Relaxed crystal structures

MgZnTe2 (I-42d), relaxed in HSE06+D3:
{"group": "I-42d", "cell": {"a": 6.219, "c": 12.301}, "sites": [["Mg", "4a", 0, 0, 0], ["Zn", "4b", 0, 0, 0.5], ["Te", "8d", 0.2662, 0.25, 0.125]]}

CsAlTe2 (I-42d), relaxed in HSE06+D3:
{"group": "I-42d", "cell": {"a": 8.136, "c": 8.889}, "sites": [["Cs", "4a", 0, 0, 0], ["Al", "4b", 0, 0, 0.5], ["Te", "8d", 0.3537, 0.25, 0.125]]}

CaMgTe2 (I-42d), relaxed in HSE06+D3:
{"group": "I-42d", "cell": {"a": 7.528, "c": 8.917}, "sites": [["Ca", "4a", 0, 0, 0], ["Mg", "4b", 0, 0, 0.5], ["Te", "8d", 0.2813, 0.25, 0.125]]}

BaBeTe2 (I-42d), relaxed in HSE06+D3:
{"group": "I-42d", "cell": {"a": 7.597, "c": 8.013}, "sites": [["Ba", "4a", 0, 0, 0], ["Be", "4b", 0, 0, 0.5], ["Te", "8d", 0.3498, 0.25, 0.125]]}

RbAlTe2 (I-42d), relaxed in HSE06+D3:
{"group": "I-42d", "cell": {"a": 7.95, "c": 8.768}, "sites": [["Rb", "4a", 0, 0, 0], ["Al", "4b", 0, 0, 0.5], ["Te", "8d", 0.3414, 0.25, 0.125]]}
